Relaxed structures from a DFT study of an O vacancy near the interface of amorphous Al2O3 on amorphous SiO2

They can include metastable forms and reference structures, such as a clean host or a free molecule. Learned potentials proposed many of the starting structures, and made any amorphous part.

A reaction's end (Al52HO147Si35, charge +1), relaxed in HSE06:
235
Lattice="11 0 0 0 11 0 0 0 24.3453" pbc="T T T"
Al 2.375 8.392 0.047
Al 5.36 0.998 0.123
Al 2.505 2.898 0.152
O 2.877 6.329 0.21
Si 7.124 7.41 0.258
O 1.048 1.947 0.378
Si 8.895 5.146 0.423
O 4.175 8.707 0.362
O 4.083 2.156 0.517
Al 5.999 4.816 0.595
O 2.347 10.278 0.605
Al 0.848 0.211 0.757
Al 10.522 2.803 0.854
O 9.472 1.515 1.205
O 7.647 4.349 1.16
O 6.065 6.541 1.189
Al 9.852 7.747 1.223
O 8.095 8.296 1.257
Al 3.813 10.028 1.59
O 5.135 0.188 1.735
O 9.558 6.024 1.653
O 1.864 7.979 1.701
O 2.64 3.685 1.783
Al 2.39 6.304 1.939
O 5.44 4.103 2.089
Al 4.178 2.94 2.184
O 10.928 3.545 2.406
O 0.614 10.857 2.513
Al 8.51 1.259 2.573
O 10.524 8.515 2.592
Al 7.423 9.09 2.825
O 7.493 10.833 2.784
Al 5.444 6.767 2.92
Al 1.257 9.186 2.86
Al 7.133 4.104 3.002
Al 10.325 5.137 3.003
O 1.21 5.528 2.985
O 5.83 8.444 2.991
O 7.09 2.264 3.107
Al 1.523 3.676 3.208
O 3.698 6.429 3.183
O 3.069 9.87 3.174
Al 5.931 0.854 3.252
O 4.414 1.978 3.636
O 8.759 4.372 3.709
Al 0.315 0.867 3.92
O 1.644 1.995 3.93
O 6.367 5.603 3.94
O 9.599 1.354 3.979
O 8.414 8.412 4.09
O 10.164 6.268 4.33
Al 10.202 7.994 4.324
O 2.777 4.056 4.448
O 0.969 8.565 4.515
Al 3.868 10.295 4.668
O 5.553 10.837 4.687
Al 3.036 5.747 4.756
Al 3.163 2.332 4.994
Al 9.405 2.403 5.389
O 10.852 3.374 5.389
Al 9.135 5.198 5.352
O 0.244 10.889 5.461
O 3.002 0.53 5.606
O 3.573 8.821 5.622
O 4.397 5.722 5.829
Al 6.218 5.945 5.757
Al 7.885 8.22 5.777
Al 1.89 8.344 5.948
O 7.999 6.399 6.01
O 8.383 3.664 6.09
O 1.992 6.604 6.103
O 7.976 10.041 6.116
Al 6.505 0.035 6.222
O 6.113 7.736 6.173
O 9.822 8.333 6.218
Al 9.688 10.448 6.433
Al 1.596 0.149 6.576
O 6.566 1.666 6.627
O 9.508 1.258 6.723
O 3.538 2.962 6.704
O 10.308 5.511 6.744
Al 4.744 8.544 6.89
Al 10.975 3.948 7.008
O 6.093 4.601 7.021
Al 7.101 3.175 7.149
Al 4.335 4.56 7.264
O 5.626 10.002 7.287
O 1.699 9.509 7.351
Al 9.82 6.953 7.61
O 1.28 1.461 7.686
O 1.544 4.237 7.674
Al 1.835 5.949 7.783
Al 2.51 2.81 8.232
O 10.125 10.503 8.172
Al 10.522 1.337 8.295
O 3.516 5.879 8.336
O 10.139 3.129 8.363
O 0.465 6.94 8.5
O 4.013 8.746 8.533
O 8.694 5.732 8.727
O 8.876 8.151 8.677
O 7.365 3.312 8.953
O 4.265 3.654 8.999
Al 2.448 9.385 9
Al 5.71 9.604 9.019
Al 8.974 4.077 9.286
Al 8.981 9.79 9.295
Al 7.748 7.028 9.405
O 7.325 10.337 9.417
O 6.222 7.901 9.638
O 5.063 0.108 9.746
Al 5.849 3.657 9.843
O 1.961 2.711 9.933
O 2.436 10.834 9.982
O 10.857 1.033 10.122
Al 3.724 5.299 10.109
O 1.763 5.411 10.204
Al 0.752 6.828 10.238
O 1.874 8.217 10.316
O 5.633 5.295 10.414
Al 6.664 0.639 10.556
Al 1.591 1.221 10.793
O 9.75 4.238 10.842
O 8.309 1.184 10.941
Si 9.662 0.304 11.076
O 5.948 2.418 11.122
O 7.832 6.743 11.139
O 3.986 6.851 11.108
Al 4.027 10.815 11.135
Al 5.827 6.959 11.207
Al 1.554 3.91 11.293
O 10.355 7.506 11.305
H 10.367 8.491 11.252
Si 2.931 7.966 11.624
O 3.34 4.134 11.696
O 3.692 9.298 11.889
O 5.793 10.929 11.977
O 3.086 0.965 12.081
O 0.938 2.321 12.165
Si 8.965 7.041 12.247
O 7.584 4.022 12.274
Si 9.179 4.242 12.348
O 10.25 0.469 12.592
Si 6.439 2.975 12.624
O 0.894 4.932 12.586
O 1.952 7.343 12.727
O 6.037 7.752 12.764
O 9.347 5.716 13.02
Si 10.763 1.884 13.236
O 8.564 8.262 13.182
O 9.708 3.08 13.289
Si 3.707 4.021 13.295
O 5.31 3.867 13.357
Si 6.079 0.269 13.533
O 6.863 1.7 13.527
Si 1.627 5.957 13.567
Si 3.228 1.106 13.716
Si 7.031 8.425 13.828
O 3.095 2.692 14.003
O 3.064 5.312 14.035
O 6.872 10.021 14.135
O 4.647 0.526 14.218
O 2.126 0.199 14.445
O 0.659 6.404 14.749
O 0.075 1.63 14.783
O 6.994 7.706 15.257
Si 1.031 0.6 15.575
O 0.264 10.324 16.135
Si 10.983 6.507 16.203
O 9.804 5.416 16.423
O 10.336 7.973 16.426
O 1.768 1.35 16.765
Si 6.855 7.822 16.866
O 1.156 6.272 17.264
O 5.395 7.27 17.262
Si 10.689 9.313 17.258
O 7.096 9.396 17.289
O 7.8 6.702 17.535
O 8.149 1.168 17.578
O 1.696 3.746 17.67
Si 8.841 5.493 17.739
O 8.19 3.993 17.919
O 3.206 8.303 17.931
O 9.445 9.967 18.025
Si 1.848 2.216 18.103
Si 7.963 10.575 18.059
Si 1.861 5.233 18.259
O 3.419 5.671 18.283
Si 4.213 7.092 18.314
O 0.713 8.952 18.433
Si 8.007 2.503 18.563
O 3.289 1.977 18.796
O 9.747 6.04 18.97
Si 2.202 8.976 18.994
O 0.739 1.698 19.184
O 6.524 2.272 19.204
O 2.609 10.496 19.23
O 7.279 10.753 19.525
O 1.109 5.24 19.698
O 9.054 2.421 19.817
Si 3.322 0.774 19.881
O 4.716 7.243 19.861
Si 6.328 0.936 20.121
O 4.825 0.393 20.181
Si 10.663 5.726 20.271
O 2.341 8.108 20.354
Si 0.799 1.382 20.79
O 2.388 1.224 21.15
O 9.721 4.686 21.057
Si 3.663 7.506 21.072
Si 9.576 3.116 21.198
O 10.985 0.091 21.286
O 10.973 6.823 21.379
O 6.62 1.309 21.635
O 0.07 2.595 21.558
O 3.369 6.183 21.934
O 4.304 8.61 22.059
O 9.918 8.963 22.12
O 8.556 2.817 22.408
Si 10.108 10.501 22.529
Si 0 7.855 22.605
O 8.678 0.217 22.707
Si 7.71 1.495 22.792
O 1.508 8.333 22.929
O 2.493 4.057 23.264
Si 3.429 5.354 23.314
Si 5.044 9.143 23.355
O 5.1 10.714 23.378
O 6.461 8.37 23.532
O 4.958 4.904 23.618
O 7.99 6.218 23.896
O 10.471 7.341 24.045
O 10.821 10.506 23.96
O 6.888 1.714 24.162
O 9.987 4.153 24.23
